Relaxed structures from a DFT study of the etch step (*Ge)(*GeF)(*Si)SiF + HF(g) → (*Ge)(*GeF)SiF2 + *SiH (HF breaking the Si-Si back bond) on Si0.5Ge0.5(100)-(2×1), with one F on each dimer atom

They can include metastable forms, forms that only their symmetry keeps from distorting, and reference structures, such as a clean host or a free molecule. Many lattices were held, and may come from another functional. Learned potentials proposed many of the starting structures, and made any amorphous part.

A slab (9 F, 28 Ge, 17 H and 28 Si atoms), relaxed in r2SCAN+rVV10 with the first 32 atoms held:
82
Lattice="11.0667 0 0 0 11.0667 0 0 0 25" pbc="T T F"
H 3.598 0.842 6.015
H 9.121 0.841 6.005
H 4.704 1.916 6.021
H 10.257 1.954 6.036
H 0.807 3.582 6.037
H 6.372 3.599 6.016
H 1.93 4.685 6.029
H 7.483 4.721 6.046
H 9.133 6.326 6.044
H 3.584 6.371 6
H 4.724 7.489 6.036
H 10.237 7.505 6.044
H 0.831 9.102 6.049
H 6.342 9.119 6.042
H 1.928 10.234 6.016
H 7.467 10.225 6.018
Ge 2.767 0 6.959
Ge 8.3 0 6.959
Si 0 2.767 6.959
Ge 5.533 2.767 6.959
Ge 2.767 5.533 6.959
Si 8.3 5.533 6.959
Si 0 8.3 6.959
Si 5.533 8.3 6.959
Si 1.383 1.383 8.343
Ge 6.917 1.383 8.343
Si 4.15 4.15 8.343
Ge 9.683 4.15 8.343
Si 1.383 6.917 8.343
Si 6.917 6.917 8.343
Ge 4.15 9.683 8.343
Ge 9.683 9.683 8.343
Si 2.726 2.806 9.673
Si 0.052 5.517 9.705
Ge 5.537 5.529 9.731
Ge 2.748 8.283 9.745
Si 8.26 8.3 9.687
Si 5.543 11.055 9.721
Ge 0.004 0.039 9.77
Ge 8.328 2.743 9.788
Ge 4.11 1.389 11.011
Ge 9.667 6.904 11.003
Si 1.37 4.128 11.122
Si 6.935 4.157 11.081
Si 1.402 9.701 11.088
Si 9.714 1.401 11.223
Ge 4.161 6.927 11.216
Ge 6.904 9.666 11.158
Ge 5.53 2.781 12.413
Si 8.282 5.536 12.378
Ge 11.055 8.322 12.414
Si 2.775 11.049 12.405
Si 0.04 2.766 12.557
Ge 2.726 5.496 12.601
Si 5.535 8.314 12.629
Ge 8.333 11.063 12.622
Si 1.424 1.304 13.827
Si 6.956 6.847 13.828
Ge 9.666 4.219 13.862
Si 9.767 9.658 13.937
Si 4.125 9.764 13.876
Ge 6.836 1.4 13.963
Ge 4.205 4.125 13.982
Ge 1.311 6.955 13.966
Ge 8.81 7.761 15.043
Ge 3.258 2.181 15.116
Ge 7.765 3.334 15.12
Si 6.056 5.111 15.135
Ge 2.264 8.889 15.11
Si 0.497 10.62 15.101
Si 5.005 0.446 15.159
Si 10.546 6.021 15.162
F 5.741 8.418 16.058
H 6.555 8.384 16.541
F 5.741 5.522 16.643
F 0.135 11.045 16.596
F 5.365 0.104 16.673
F 2.744 2.564 16.744
F 10.865 5.618 16.67
F 8.193 8.184 16.676
F 8.232 2.966 16.765
F 2.655 8.523 16.772

A slab (9 F, 28 Ge, 17 H and 28 Si atoms), relaxed in r2SCAN+rVV10 with the first 32 atoms held:
82
Lattice="11.0667 0 0 0 11.0667 0 0 0 25" pbc="T T F"
H 3.598 0.842 6.015
H 9.121 0.841 6.005
H 4.704 1.916 6.021
H 10.257 1.954 6.036
H 0.807 3.582 6.037
H 6.372 3.599 6.016
H 1.93 4.685 6.029
H 7.483 4.721 6.046
H 9.133 6.326 6.044
H 3.584 6.371 6
H 4.724 7.489 6.036
H 10.237 7.505 6.044
H 0.831 9.102 6.049
H 6.342 9.119 6.042
H 1.928 10.234 6.016
H 7.467 10.225 6.018
Ge 2.767 0 6.959
Ge 8.3 0 6.959
Si 0 2.767 6.959
Ge 5.533 2.767 6.959
Ge 2.767 5.533 6.959
Si 8.3 5.533 6.959
Si 0 8.3 6.959
Si 5.533 8.3 6.959
Si 1.383 1.383 8.343
Ge 6.917 1.383 8.343
Si 4.15 4.15 8.343
Ge 9.683 4.15 8.343
Si 1.383 6.917 8.343
Si 6.917 6.917 8.343
Ge 4.15 9.683 8.343
Ge 9.683 9.683 8.343
Si 2.725 2.806 9.672
Si 0.052 5.515 9.708
Ge 5.541 5.526 9.731
Ge 2.75 8.282 9.744
Si 8.257 8.299 9.684
Si 5.544 11.054 9.722
Ge 0.001 0.045 9.766
Ge 8.326 2.746 9.791
Ge 4.116 1.395 11.009
Ge 9.658 6.901 10.998
Si 1.374 4.126 11.125
Si 6.932 4.155 11.092
Si 1.397 9.702 11.075
Si 9.714 1.404 11.223
Ge 4.158 6.916 11.213
Ge 6.91 9.668 11.16
Ge 5.523 2.785 12.427
Si 8.283 5.536 12.389
Ge 11.047 8.326 12.39
Si 2.765 11.056 12.388
Ge 8.339 -0.001 12.625
Si 0.039 2.766 12.56
Ge 2.737 5.482 12.609
Si 5.541 8.301 12.618
Si 1.43 1.305 13.831
Si 6.961 6.85 13.843
Si 4.127 9.766 13.838
Ge 9.672 4.221 13.873
Ge 1.295 6.944 13.928
Si 9.768 9.646 13.928
Ge 6.842 1.403 13.966
Ge 4.21 4.128 14.014
Ge 2.25 8.884 15.032
Si 5.006 0.436 15.142
Ge 3.26 2.176 15.131
Ge 7.771 3.335 15.132
Ge 8.804 7.776 15.076
Si 0.491 10.62 15.096
Si 6.062 5.116 15.158
Si 10.544 6.037 15.162
F 2.941 5.864 16.22
H 2.926 6.712 16.637
F 0.152 11.026 16.601
F 5.353 11.056 16.634
F 5.792 5.561 16.664
F 10.88 5.648 16.67
F 8.29 8.211 16.692
F 2.726 8.37 16.683
F 2.747 2.486 16.772
F 8.236 2.945 16.773

A slab (9 F, 28 Ge, 17 H and 28 Si atoms), relaxed in r2SCAN+rVV10 with the first 32 atoms held:
82
Lattice="11.0667 0 0 0 11.0667 0 0 0 25" pbc="T T F"
H 3.598 0.842 6.015
H 9.121 0.841 6.006
H 4.704 1.916 6.021
H 10.257 1.954 6.036
H 0.807 3.582 6.037
H 6.372 3.599 6.017
H 1.93 4.685 6.029
H 7.483 4.721 6.046
H 9.133 6.326 6.044
H 3.584 6.371 6
H 4.724 7.488 6.036
H 10.237 7.505 6.044
H 0.831 9.102 6.049
H 6.342 9.119 6.042
H 1.928 10.234 6.017
H 7.467 10.225 6.018
Ge 2.767 0 6.959
Ge 8.3 0 6.959
Si 0 2.767 6.959
Ge 5.533 2.767 6.959
Ge 2.767 5.533 6.959
Si 8.3 5.533 6.959
Si 0 8.3 6.959
Si 5.533 8.3 6.959
Si 1.383 1.383 8.343
Ge 6.917 1.383 8.343
Si 4.15 4.15 8.343
Ge 9.683 4.15 8.343
Si 1.383 6.917 8.343
Si 6.917 6.917 8.343
Ge 4.15 9.683 8.343
Ge 9.683 9.683 8.343
Si 5.535 0.009 9.712
Si 2.729 2.807 9.683
Si 0.069 5.509 9.715
Ge 5.534 5.525 9.731
Ge 2.748 8.271 9.746
Si 8.266 8.294 9.678
Ge 11.064 0.042 9.769
Ge 8.317 2.746 9.793
Ge 4.121 1.409 11.033
Ge 9.672 6.894 10.996
Si 6.915 4.151 11.097
Si 1.393 9.689 11.071
Ge 6.917 9.696 11.107
Si 9.706 1.407 11.222
Si 1.397 4.128 11.159
Ge 4.162 6.913 11.224
Si 8.269 5.542 12.366
Ge 11.059 8.306 12.407
Si 2.752 11.051 12.375
Ge 5.541 2.781 12.478
Si 0.018 2.775 12.564
Si 5.537 8.371 12.551
Ge 8.338 11.043 12.61
Ge 2.776 5.481 12.68
Si 6.991 6.964 13.729
Si 1.369 1.259 13.798
Si 4.098 9.756 13.823
Ge 9.633 4.242 13.868
Si 9.758 9.625 13.927
Ge 6.84 1.339 13.98
Ge 1.293 6.935 13.977
Ge 4.209 4.047 14.113
H 6.086 6.076 14.502
Ge 3.173 2.081 15.113
Ge 8.78 7.786 15.097
Ge 2.248 8.88 15.08
Si 0.468 10.595 15.092
Si 4.972 0.394 15.157
Ge 7.893 3.165 15.205
Si 10.511 6.035 15.182
Si 5.834 4.269 15.924
F 0.126 11.027 16.587
F 5.337 10.998 16.636
F 2.573 2.449 16.714
F 8.665 2.561 16.658
F 10.841 5.615 16.683
F 8.244 8.227 16.699
F 2.74 8.51 16.718
F 5.927 5.605 16.768
F 5.341 3.161 16.963
